Relaxed structures from a DFT study of the Σ75 (7-51)[11-2] symmetric tilt grain boundary in CsCl-type NiAl

They can include metastable forms and reference structures, such as a clean host or a free molecule. Learned potentials proposed many of the starting structures, and made any amorphous part.

One form of the boundary (74 Al and 74 Ni atoms), relaxed in r2SCAN:
148
Lattice="7.0148 0 0 -3.5074 10.1249 0 0 0 25.1122" pbc="T T T"
Al -0.469 6.646 0.093
Ni 1.879 7.486 0.259
Al -2.823 8.293 0.431
Ni -0.51 9.119 0.603
Al 1.791 9.927 0.781
Ni 0.58 0.606 0.988
Al 2.909 1.434 1.184
Ni 5.233 2.187 1.357
Al 0.582 3.03 1.608
Ni 2.944 3.806 1.844
Al 5.312 4.594 1.918
Ni 0.681 5.451 1.983
Al 3.037 6.234 2.097
Ni -1.626 7.053 2.205
Al 0.689 7.879 2.336
Ni 2.997 8.73 2.534
Al -1.732 9.545 2.753
Ni 4.104 0.217 2.895
Al 6.429 1.05 3.183
Ni 1.75 1.83 3.39
Al 4.169 2.612 3.663
Al 1.794 4.197 4.004
Ni -0.484 3.299 4.098
Ni 4.153 5.002 4.081
Al -0.505 5.767 4.103
Ni 1.862 6.697 4.138
Al 4.18 7.501 4.275
Ni -0.509 8.223 4.34
Al 1.763 9.163 4.616
Ni -2.933 10.005 4.911
Al 3.001 0.611 5.013
Ni 5.33 1.345 5.566
Ni 2.977 3.006 5.976
Al 2.938 5.537 6.124
Ni -1.738 6.365 6.122
Al 0.653 7.134 6.149
Al 5.271 3.841 6.174
Ni 0.57 4.66 6.172
Ni 2.956 8.007 6.227
Al 0.656 2.109 6.302
Al -1.46 8.745 6.451
Ni 2.852 0.707 7.289
Al 1.435 9.534 7.38
Ni -3.173 10.034 7.401
Ni 1.823 6.563 8.097
Al 4.128 7.346 8.088
Ni 4.101 4.918 8.203
Al -0.576 5.856 8.163
Al 1.719 4.143 8.255
Al 3.98 2.499 8.489
Ni -0.674 3.435 8.464
Ni 1.513 1.849 8.898
Al 6.298 1.068 9.125
Al -1.744 9.533 9.319
Ni 4.06 0.201 9.438
Ni 2.852 8.757 9.562
Al 0.57 7.902 9.735
Ni -1.704 7.089 10.1
Al 2.935 6.242 10.19
Ni 0.584 5.488 10.256
Ni 2.835 3.808 10.428
Al 5.204 4.653 10.384
Al 0.475 3.07 10.683
Ni 5.11 2.256 10.837
Al 2.804 1.444 11.022
Ni 0.533 0.61 11.221
Al 1.737 9.915 11.435
Ni -0.595 9.113 11.548
Al 4.075 8.326 11.748
Ni 1.776 7.507 11.943
Al -0.551 6.673 12.17
Ni 4.098 5.928 12.324
Al 1.702 5.078 12.408
Ni -0.688 4.234 12.521
Al 3.976 3.479 12.649
Ni 1.629 2.638 12.815
Al 6.331 1.832 12.987
Ni 4.017 1.006 13.159
Al 1.717 0.198 13.337
Ni 2.927 9.519 13.544
Al 0.599 8.691 13.74
Ni -1.726 7.938 13.914
Al 2.926 7.095 14.164
Ni 0.563 6.319 14.4
Ni 2.827 4.674 14.539
Al -1.805 5.531 14.474
Al 0.47 3.891 14.653
Ni 5.133 3.071 14.761
Al 2.819 2.246 14.892
Ni 0.51 1.395 15.09
Al 5.239 0.58 15.309
Ni -0.596 9.908 15.451
Al -2.922 9.075 15.74
Ni 1.757 8.295 15.946
Al -0.661 7.513 16.219
Ni -0.646 5.122 16.637
Al 1.713 5.928 16.56
Ni 1.645 3.427 16.694
Al 4.012 4.358 16.659
Ni 3.991 6.826 16.655
Al -0.673 2.624 16.831
Ni 4.017 1.902 16.896
Al 1.745 0.962 17.172
Ni 6.441 0.12 17.467
Al 0.506 9.513 17.569
Ni -1.822 8.78 18.122
Ni 0.531 7.118 18.532
Al 2.854 2.991 18.705
Ni 5.245 3.76 18.678
Al 0.569 4.587 18.68
Ni 2.937 5.465 18.728
Al -1.763 6.283 18.73
Ni 0.551 2.118 18.784
Al 2.851 8.016 18.858
Al 4.968 1.38 19.007
Ni 0.655 9.417 19.845
Al 2.073 0.591 19.936
Ni 6.681 0.091 19.957
Al -0.621 2.779 20.644
Ni 1.684 3.562 20.653
Al 4.083 4.269 20.719
Ni -0.594 5.207 20.759
Al 1.788 5.982 20.812
Ni 4.182 6.69 21.02
Al -0.472 7.626 21.045
Ni 1.994 8.276 21.454
Al -2.791 9.057 21.681
Al 5.252 0.592 21.875
Ni -0.553 9.924 21.994
Ni 0.655 1.368 22.118
Al 2.937 2.223 22.291
Ni 5.212 3.036 22.656
Al 0.573 3.883 22.746
Ni 2.924 4.637 22.813
Al -1.697 5.472 22.94
Ni 0.672 6.317 22.984
Al 3.032 7.055 23.239
Ni -1.603 7.869 23.393
Al 0.704 8.681 23.578
Ni 2.974 9.515 23.777
Al 1.77 0.21 23.991
Ni 4.103 1.012 24.104
Al -0.568 1.799 24.304
Ni 1.731 2.618 24.499
Al 4.058 3.452 24.726
Ni -0.59 4.197 24.88
Al 1.805 5.047 24.964
Ni 4.195 5.891 25.078

One form of the boundary (72 Al and 72 Ni atoms), relaxed in r2SCAN:
144
Lattice="7.0148 0 0 -3.5074 10.1249 0 0 0 24.4749" pbc="T T T"
Al -0.59 6.635 0.106
Ni 1.744 7.492 0.291
Al 4.084 8.25 0.431
Ni -0.619 9.072 0.63
Al 1.677 9.897 0.88
Ni 0.504 0.552 1.03
Al 2.832 1.377 1.276
Ni 5.154 2.169 1.469
Al 0.535 2.965 1.641
Ni 2.89 3.765 1.811
Al 5.242 4.579 1.874
Ni 0.602 5.424 1.946
Al 2.957 6.208 2.039
Ni -1.754 7.047 2.23
Al 0.525 7.889 2.443
Ni 2.917 8.668 2.569
Al -1.81 9.495 2.777
Ni 3.946 0.226 3.111
Al 6.343 0.985 3.219
Ni 1.691 1.746 3.598
Al 4.034 2.555 3.76
Ni -0.609 3.315 3.893
Al 1.733 4.148 3.931
Ni 4.111 5.012 3.967
Al -0.562 5.807 3.998
Ni 1.808 6.585 4.028
Al 4.041 7.488 4.372
Ni -0.74 8.396 4.602
Al 1.712 9.06 4.614
Ni -3.012 9.867 4.844
Ni 5.297 1.244 5.53
Al 2.857 0.505 5.733
Al 0.545 2.165 6.031
Ni 2.864 3.018 5.994
Al 5.225 3.844 5.998
Ni 0.528 4.682 6.001
Al 2.926 5.572 5.984
Ni -1.695 6.298 5.978
Al 0.665 7.093 5.981
Ni -2.792 10.014 7.143
Al 1.833 9.278 7.224
Ni -0.601 8.561 7.302
Al 4.129 7.606 7.534
Ni 1.885 6.697 7.91
Ni 4.165 5.092 8
Al -0.519 5.931 7.973
Al 1.788 4.237 8.05
Al 4.107 2.572 8.183
Ni -0.575 3.484 8.19
Ni 1.783 1.849 8.441
Al 6.461 1.099 8.723
Ni 4.134 0.249 9
Al -1.677 9.584 9.193
Ni 2.999 8.793 9.337
Al 0.63 7.978 9.499
Ni -1.687 7.165 9.726
Al 3.028 6.32 9.908
Ni 0.669 5.518 10.003
Ni 2.971 3.853 10.134
Al 5.3 4.704 10.106
Al 0.628 3.071 10.35
Ni 5.26 2.282 10.455
Al 2.941 1.479 10.704
Ni 0.627 0.66 10.931
Al 1.812 9.981 11.109
Ni -0.498 9.172 11.328
Al -2.844 8.36 11.514
Ni 1.834 7.571 11.689
Al -0.511 6.738 11.846
Ni 4.14 5.946 12.033
Al 1.793 5.108 12.093
Ni -0.568 4.292 12.175
Al 4.097 3.49 12.343
Ni 1.763 2.633 12.528
Al -0.577 1.875 12.668
Ni 4.126 1.053 12.867
Al 1.831 0.228 13.117
Ni 3.003 9.573 13.268
Al 0.675 8.748 13.513
Ni -1.647 7.956 13.707
Al 2.972 7.16 13.879
Ni 0.617 6.36 14.049
Al -1.734 5.546 14.111
Ni 2.905 4.701 14.184
Al 0.551 3.917 14.276
Ni 5.262 3.078 14.467
Al 2.982 2.236 14.68
Ni 0.591 1.457 14.806
Al 5.317 0.63 15.015
Ni -0.438 9.899 15.348
Al -2.835 9.14 15.456
Ni 1.817 8.379 15.836
Al -0.526 7.57 15.997
Ni 4.116 6.81 16.13
Al 4.069 4.318 16.235
Ni -0.603 5.113 16.204
Al 1.775 5.976 16.169
Ni 1.699 3.54 16.265
Al -0.533 2.637 16.609
Ni 4.247 1.729 16.84
Al 1.796 1.065 16.851
Ni 6.519 0.258 17.081
Ni -1.789 8.881 17.767
Al 0.65 9.62 17.97
Al 2.843 3.032 18.218
Ni 5.202 3.827 18.216
Al 0.581 4.553 18.222
Ni 2.98 5.443 18.238
Al -1.717 6.281 18.235
Ni 0.643 7.107 18.232
Al 2.963 7.96 18.269
Ni 6.3 0.111 19.38
Al 1.675 0.847 19.461
Ni 4.108 1.564 19.539
Al -0.621 2.519 19.771
Ni 1.622 3.428 20.147
Al 4.027 4.194 20.211
Ni -0.657 5.033 20.237
Al 1.719 5.888 20.287
Ni 4.082 6.64 20.428
Al -0.599 7.553 20.42
Ni 1.725 8.276 20.678
Al -2.954 9.026 20.961
Ni -0.627 9.876 21.238
Al 5.185 0.541 21.43
Ni 0.508 1.332 21.574
Al 2.877 2.147 21.737
Ni 5.194 2.96 21.964
Al 0.479 3.805 22.146
Ni 2.839 4.607 22.241
Al -1.793 5.421 22.344
Ni 0.536 6.272 22.371
Al 2.879 7.054 22.587
Ni -1.752 7.843 22.693
Al 0.567 8.646 22.942
Ni 2.881 9.465 23.168
Al 1.696 0.143 23.346
Ni 4.005 0.953 23.565
Al 6.351 1.765 23.751
Ni 1.674 2.554 23.926
Al 4.018 3.387 24.083
Ni -0.633 4.179 24.27
Al 1.714 5.017 24.331
Ni 4.075 5.833 24.413

One form of the boundary (72 Al and 72 Ni atoms), relaxed in r2SCAN:
144
Lattice="7.0148 0 0 -3.5074 10.1249 0 0 0 24.4592" pbc="T T T"
Ni 0.306 8.109 0.118
Al 2.623 8.904 0.281
Ni -2.073 9.694 0.445
Al 3.758 0.416 0.621
Ni 6.105 1.205 0.771
Al 1.465 2.015 0.948
Ni 3.823 2.824 1.112
Al -0.813 3.624 1.27
Ni 1.573 4.437 1.407
Al 3.921 5.231 1.511
Ni -0.803 6.066 1.756
Al 1.503 6.878 1.868
Ni 3.858 7.669 2.058
Al -0.907 8.509 2.262
Ni 1.387 9.343 2.43
Al 0.258 0.003 2.574
Ni 2.561 0.831 2.801
Al 4.944 1.648 2.948
Ni 0.312 2.396 3.173
Al 2.705 3.218 3.338
Ni 5.119 4.051 3.463
Al 0.452 4.803 3.518
Ni 2.812 5.625 3.528
Al -1.988 6.541 3.93
Ni 0.314 7.249 3.994
Al 2.587 8.117 4.086
Ni -2.233 8.948 4.448
Al 0.125 9.605 4.528
Ni 5.983 0.36 4.627
Al 1.535 1.251 5.069
Ni 3.896 2.055 5.183
Al -0.729 2.902 5.522
Al 1.798 6.131 5.521
Ni 1.668 3.696 5.597
Al 4.056 4.611 5.555
Ni -0.562 5.343 5.558
Al 4.56 0.183 6.73
Ni -0.122 0.88 6.725
Al 3.304 8.581 6.714
Ni -1.305 9.518 6.701
Ni 0.852 7.796 6.901
Al -1.502 7 7.007
Ni 3.188 6.115 7.45
Al 0.747 5.199 7.597
Al 3.09 3.557 7.749
Ni 5.391 4.518 7.692
Ni 0.811 2.814 8.026
Al 5.513 2.115 8.228
Ni 3.234 1.226 8.462
Al 0.981 0.386 8.643
Ni 2.147 9.736 8.747
Al -0.259 8.919 8.829
Ni -2.633 8.084 8.959
Al 1.996 7.315 9.14
Ni -0.375 6.514 9.304
Al 4.317 5.692 9.528
Ni 1.984 4.855 9.638
Al -0.36 4.069 9.829
Ni 4.311 3.273 9.944
Al 2.015 2.448 10.186
Ni -0.289 1.64 10.365
Al 4.403 0.824 10.53
Ni -1.413 10.115 10.719
Al 3.242 9.308 10.87
Ni 0.893 8.526 10.979
Al -1.482 7.701 11.167
Ni 3.156 6.889 11.359
Al 0.816 6.092 11.465
Ni -1.545 5.281 11.64
Al 3.149 4.462 11.82
Ni 0.814 3.65 11.958
Al 5.498 2.856 12.136
Ni 3.202 2.016 12.348
Al 0.885 1.221 12.511
Ni 5.581 0.431 12.675
Al -0.25 9.709 12.85
Ni -2.598 8.92 13.001
Al 2.042 8.11 13.178
Ni -0.315 7.301 13.342
Al 4.32 6.501 13.499
Ni 1.935 5.688 13.636
Al -0.413 4.894 13.741
Ni 4.311 4.059 13.985
Al 2.004 3.247 14.098
Ni -0.35 2.455 14.288
Al 4.414 1.616 14.492
Ni 2.121 0.782 14.66
Al 3.249 10.122 14.804
Ni 0.947 9.294 15.03
Al -1.437 8.477 15.178
Ni 3.195 7.729 15.403
Al 0.803 6.907 15.567
Al 3.055 5.322 15.748
Ni -1.611 6.074 15.692
Ni 0.695 4.5 15.758
Ni 3.194 2.875 16.224
Al 5.496 3.584 16.16
Al 0.92 2.008 16.315
Ni 5.741 1.177 16.678
Al 3.383 0.519 16.757
Ni -2.476 9.765 16.856
Al 1.972 8.874 17.299
Ni -0.389 8.07 17.413
Al 1.71 3.994 17.751
Ni 4.069 4.782 17.787
Al -0.549 5.514 17.785
Ni 1.839 6.429 17.827
Al 4.236 7.223 17.751
Ni 4.812 0.607 18.93
Al 0.203 1.544 18.944
Ni 3.63 9.245 18.955
Al -1.053 9.942 18.959
Ni 2.655 2.329 19.13
Al 5.009 3.125 19.237
Ni 0.319 4.01 19.68
Al 2.76 4.926 19.827
Ni -1.883 5.607 19.922
Al 0.417 6.568 19.979
Ni 2.697 7.311 20.256
Al -2.006 8.01 20.458
Ni 0.273 8.899 20.692
Al 2.527 9.739 20.873
Ni 1.361 0.389 20.977
Al 3.766 1.206 21.058
Ni 6.141 2.041 21.189
Al 1.512 2.81 21.37
Ni 3.883 3.611 21.533
Al -0.81 4.433 21.757
Ni 1.523 5.27 21.867
Al 3.868 6.056 22.059
Ni -0.804 6.851 22.174
Al 1.492 7.676 22.416
Ni 3.796 8.485 22.594
Al -0.896 9.3 22.76
Ni 4.92 0.01 22.949
Al 0.265 0.817 23.099
Ni 2.614 1.599 23.208
Al 4.989 2.424 23.397
Ni 0.351 3.236 23.589
Al 2.692 4.033 23.694
Ni 5.052 4.844 23.87
Al 0.358 5.663 24.049
Ni 2.693 6.475 24.188
Al -1.991 7.269 24.366

The cleaved cell (74 Al and 74 Ni atoms), relaxed in r2SCAN:
148
Lattice="7.0148 0 0 -3.5074 10.1249 0 0 0 38.1122" pbc="T T F"
Ni 4.085 0.069 6.843
Al -1.756 9.457 6.877
Al 0.572 7.848 7.125
Ni 2.959 8.709 7.16
Al 2.862 6.325 7.452
Ni -1.77 7.103 7.505
Al 5.137 4.691 7.738
Ni 0.472 5.541 7.812
Al 0.437 3.106 8.001
Ni 2.749 3.986 8.055
Al 2.814 1.519 8.259
Ni 5.129 2.27 8.291
Ni 0.514 0.685 8.555
Al 1.761 9.954 8.799
Ni -0.578 9.152 9.016
Al 4.073 8.328 9.197
Ni 1.726 7.538 9.414
Al -0.64 6.727 9.572
Al 1.634 5.131 9.844
Ni 3.998 5.923 9.752
Al 3.955 3.476 10.035
Ni -0.745 4.279 9.955
Ni 1.604 2.654 10.155
Al 6.315 1.858 10.359
Ni 4.001 1.013 10.529
Al 1.678 0.244 10.687
Ni 2.897 9.534 10.958
Al 0.569 8.728 11.172
Ni -1.774 7.965 11.375
Al 2.891 7.13 11.602
Ni 0.523 6.363 11.799
Ni 2.801 4.696 11.932
Al -1.839 5.567 11.876
Al 0.447 3.919 12.035
Ni 5.115 3.106 12.132
Al 2.792 2.282 12.258
Ni 0.495 1.441 12.459
Al 5.22 0.632 12.704
Ni -0.625 9.993 12.82
Al -2.943 9.144 13.162
Ni 1.744 8.356 13.376
Al -0.671 7.587 13.642
Al 3.996 4.419 14.049
Ni -0.655 5.185 14.022
Al 1.702 5.99 13.955
Ni 4.002 6.885 14.023
Ni 1.629 3.491 14.069
Al -0.692 2.68 14.211
Ni 3.991 1.974 14.272
Al 1.723 1.02 14.569
Ni 6.418 0.18 14.881
Al 0.476 9.599 14.959
Ni -1.828 8.845 15.621
Ni 0.514 7.202 15.931
Al 2.839 3.07 16.085
Ni 5.236 3.832 16.059
Al 0.557 4.664 16.073
Ni 2.919 5.554 16.114
Al -1.779 6.347 16.124
Ni 0.536 2.203 16.159
Al 2.827 8.095 16.269
Al 4.941 1.46 16.395
Ni 0.629 9.506 17.236
Ni 6.665 0.185 17.36
Al 2.054 0.701 17.356
Al -0.626 2.843 18.024
Ni 1.679 3.625 18.04
Al 4.069 4.353 18.096
Ni -0.615 5.279 18.153
Al 1.758 6.063 18.207
Ni 4.144 6.785 18.399
Al -0.511 7.709 18.426
Ni 1.945 8.367 18.867
Al -2.82 9.143 19.085
Al 5.246 0.673 19.281
Ni -0.559 9.992 19.401
Ni 0.659 1.451 19.528
Al 2.948 2.298 19.681
Ni 5.219 3.123 20.028
Al 0.562 3.97 20.111
Ni 2.899 4.728 20.179
Al -1.741 5.571 20.32
Ni 0.615 6.405 20.386
Al 2.979 7.152 20.649
Ni -1.651 7.953 20.804
Al 0.674 8.765 21.014
Ni 2.96 9.599 21.195
Al 1.776 0.278 21.409
Ni 4.124 1.091 21.513
Al -0.553 1.881 21.693
Ni 1.753 2.706 21.863
Al 4.064 3.538 22.067
Ni -0.605 4.322 22.198
Al 1.762 5.161 22.325
Ni 4.12 5.977 22.462
Al -0.534 6.758 22.64
Ni 1.808 7.579 22.833
Al -2.868 8.38 22.989
Ni -0.524 9.187 23.176
Al 1.789 10.002 23.348
Ni 0.61 0.681 23.52
Al 2.948 1.497 23.682
Ni 5.278 2.295 23.833
Al 0.604 3.117 24.011
Ni 2.936 3.939 24.193
Al 5.282 4.743 24.331
Ni 0.612 5.549 24.469
Al 2.963 6.365 24.644
Ni -1.701 7.178 24.807
Al 0.627 7.983 24.992
Ni 2.975 8.802 25.159
Al -1.703 9.597 25.335
Ni 4.127 0.296 25.512
Al 6.467 1.095 25.67
Ni 1.787 1.897 25.839
Al 4.124 2.713 25.988
Ni -0.548 3.515 26.172
Al 1.779 4.335 26.312
Ni 4.126 5.139 26.471
Al -0.543 5.953 26.627
Ni 1.783 6.766 26.798
Al 4.143 7.575 26.938
Ni -0.54 8.369 27.18
Al 1.785 9.208 27.311
Ni -2.887 9.984 27.496
Al 2.949 0.696 27.673
Ni 5.288 1.502 27.813
Al 0.629 2.305 27.995
Ni 2.96 3.122 28.135
Al 5.302 3.942 28.287
Ni 0.631 4.752 28.439
Al 2.973 5.556 28.587
Ni -1.721 6.384 28.748
Al 0.61 7.18 29.006
Ni 2.995 8.006 29.019
Al -1.637 8.799 29.372
Ni 0.665 9.654 29.441
Al 6.454 0.367 29.71
Ni 1.779 1.113 29.77
Al 4.131 1.935 30.048
Ni -0.554 2.795 30.022
Ni 4.176 4.398 30.344
Al 1.814 3.502 30.37
Al -0.511 5.167 30.63
Ni 1.845 5.905 30.61
Al 4.101 6.752 30.941
Al 1.83 8.291 31.142
Ni -2.947 9.145 31.269

The cleaved cell (74 Al and 74 Ni atoms), relaxed in r2SCAN:
148
Lattice="7.0148 0 0 -3.5074 10.1249 0 0 0 38.1122" pbc="T T F"
Al 4.015 7.365 6.838
Al -0.582 5.824 7.065
Ni 1.818 6.534 7.099
Al 1.727 4.205 7.305
Ni 4.119 5.054 7.35
Al 4.042 2.637 7.625
Ni -0.647 3.467 7.662
Al 6.396 1.035 7.937
Ni 1.689 1.884 7.977
Al -1.758 9.573 8.241
Ni 4.055 0.295 8.288
Al 0.592 7.971 8.537
Ni 2.928 8.749 8.477
Ni -1.722 7.143 8.893
Al 2.932 6.277 9.125
Ni 0.56 5.532 9.258
Al 5.223 4.69 9.411
Ni 2.863 3.869 9.554
Al 0.519 3.079 9.689
Ni 5.198 2.232 9.858
Al 2.875 1.426 10
Ni 0.547 0.602 10.138
Al 1.744 9.91 10.302
Ni -0.575 9.08 10.446
Al 4.083 8.308 10.663
Ni 1.744 7.502 10.857
Al -0.601 6.69 11.071
Ni 4.052 5.894 11.292
Al 1.689 5.094 11.4
Ni -0.679 4.258 11.541
Al 4.01 3.465 11.658
Ni 1.668 2.632 11.778
Al 6.376 1.819 11.957
Ni 4.073 0.988 12.104
Al 1.743 0.179 12.26
Ni 2.933 9.513 12.456
Al 0.597 8.687 12.666
Ni -1.741 7.924 12.854
Al 2.912 7.098 13.105
Ni 0.548 6.318 13.335
Al -1.814 5.535 13.443
Ni 2.829 4.675 13.535
Al 0.496 3.884 13.631
Ni 5.169 3.072 13.742
Al 2.851 2.233 13.85
Ni 0.553 1.385 14.039
Al 5.271 0.567 14.261
Ni -0.576 9.909 14.387
Al -2.917 9.075 14.675
Ni 1.75 8.288 14.885
Al -0.659 7.512 15.168
Al 1.715 5.927 15.516
Al 4.026 4.356 15.633
Ni -0.638 5.114 15.595
Ni 3.994 6.83 15.606
Ni 1.673 3.42 15.661
Al -0.644 2.605 15.794
Ni 4.045 1.894 15.853
Al 1.768 0.944 16.128
Ni 6.46 0.092 16.433
Al 0.517 9.504 16.519
Ni -1.81 8.761 17.092
Ni 0.533 7.112 17.485
Ni 5.264 3.74 17.636
Al 0.582 4.578 17.644
Ni 0.577 2.105 17.736
Al 2.876 2.976 17.667
Ni 2.939 5.465 17.686
Al -1.759 6.268 17.695
Al 2.857 8.003 17.828
Al 4.984 1.36 17.963
Ni 0.673 9.399 18.8
Ni 6.701 0.083 18.925
Al 2.091 0.577 18.902
Al -0.598 2.752 19.596
Ni 1.704 3.538 19.613
Al 4.098 4.262 19.671
Ni -0.587 5.184 19.731
Al 1.792 5.965 19.785
Ni 4.181 6.681 20.001
Al -0.47 7.607 20.011
Ni 1.991 8.263 20.429
Al -2.783 9.048 20.657
Al 5.282 0.577 20.847
Ni -0.523 9.897 20.956
Ni 0.693 1.357 21.09
Al 2.979 2.203 21.241
Ni 5.244 3.032 21.6
Al 0.59 3.875 21.689
Ni 2.93 4.631 21.758
Al -1.705 5.473 21.904
Ni 0.657 6.308 21.965
Al 3.021 7.055 22.227
Ni -1.607 7.86 22.371
Al 0.718 8.667 22.569
Ni 2.998 9.51 22.759
Al 1.81 0.187 22.969
Ni 4.153 0.997 23.072
Al -0.527 1.79 23.263
Ni 1.782 2.609 23.426
Al 4.092 3.439 23.652
Ni -0.58 4.222 23.784
Al 1.797 5.057 23.91
Ni 4.161 5.875 24.054
Al -0.493 6.657 24.213
Ni 1.858 7.478 24.397
Al -2.823 8.282 24.546
Ni -0.474 9.093 24.713
Al 1.834 9.904 24.897
Ni 0.641 0.599 25.084
Al 2.978 1.404 25.248
Ni 5.3 2.195 25.428
Al 0.622 3.027 25.585
Ni 2.959 3.826 25.796
Al 5.31 4.628 25.93
Ni 0.648 5.441 26.065
Al 2.997 6.252 26.226
Ni -1.671 7.058 26.377
Al 0.672 7.875 26.534
Ni 3.021 8.688 26.707
Al -1.657 9.493 26.835
Ni 4.188 0.177 27.034
Al 6.481 1.009 27.255
Ni 1.77 1.818 27.391
Al 4.148 2.619 27.599
Ni -0.521 3.398 27.79
Al 1.81 4.235 27.927
Ni 4.153 5.039 28.075
Al -0.517 5.848 28.206
Ni 1.814 6.686 28.362
Al 4.162 7.467 28.528
Ni -0.504 8.291 28.654
Al 1.864 9.121 28.851
Ni -2.78 9.892 28.905
Al 3.006 0.612 29.101
Ni 5.278 1.424 29.437
Ni 2.957 3.049 29.687
Al 0.629 2.191 29.753
Al 5.308 3.849 29.982
Ni 0.635 4.67 29.954
Ni -1.676 6.299 30.245
Al 2.982 5.459 30.282
Al 0.627 7.044 30.558
Ni 2.923 7.894 30.574
Al -1.754 8.651 30.893
Ni 6.745 0.153 31.005
Ni 2.133 0.822 31.176
Al 0.882 9.845 31.274
